Relaxed crystal structures

Eu4H3Cl5 (P-42m), relaxed in PBE:
{"group": "P-42m", "cell": {"a": 5.968, "c": 7.111}, "sites": [["Eu", "4n", 0.2724, 0.2724, 0.2139], ["Cl", "4n", 0.2552, 0.2552, 0.6398], ["Cl", "1a", 0, 0, 0], ["H", "1d", 0.5, 0.5, 0], ["H", "2e", 0.5, 0, 0]]}

Eu2H2(BH4)Br (Pmm2), relaxed in r2SCAN:
{"group": "Pmm2", "cell": {"a": 4.228, "b": 4.185, "c": 7.187}, "sites": [["Eu", "1a", 0, 0, 0.18], ["Eu", "1d", 0.5, 0.5, 0.8068], ["H", "1b", 0, 0.5, -0.0154], ["H", "1c", 0.5, 0, 0.0094], ["Br", "1d", 0.5, 0.5, 0.3372], ["B", "1a", 0, 0, 0.6573], ["H", "2e", 0.2309, 0, 0.7589], ["H", "2g", 0, 0.2392, 0.5633]]}

Eu2IrH6Cl (R-3m), relaxed in PBE:
{"group": "R-3m", "cell": {"a": 4.77, "c": 21.804}, "sites": [["Eu", "6c", 0, 0, 0.2593], ["Ir", "3a", 0, 0, 0], ["Cl", "3b", 0, 0, 0.5], ["H", "18h", 0.1682, 0.8318, 0.0427]]}

Eu2CoH6Cl (R-3m), relaxed in r2SCAN:
{"group": "R-3m", "cell": {"a": 4.58, "c": 21.244}, "sites": [["Eu", "6c", 0, 0, 0.2607], ["Co", "3a", 0, 0, 0], ["Cl", "3b", 0, 0, 0.5], ["H", "18h", 0.1606, 0.8394, 0.0395]]}

EuHCl (R-3m), relaxed in PBE:
{"group": "R-3m", "cell": {"a": 4.142, "c": 30.193}, "sites": [["Eu", "6c", 0, 0, 0.3853], ["H", "6c", 0, 0, 0.3067], ["Cl", "6c", 0, 0, 0.103]]}
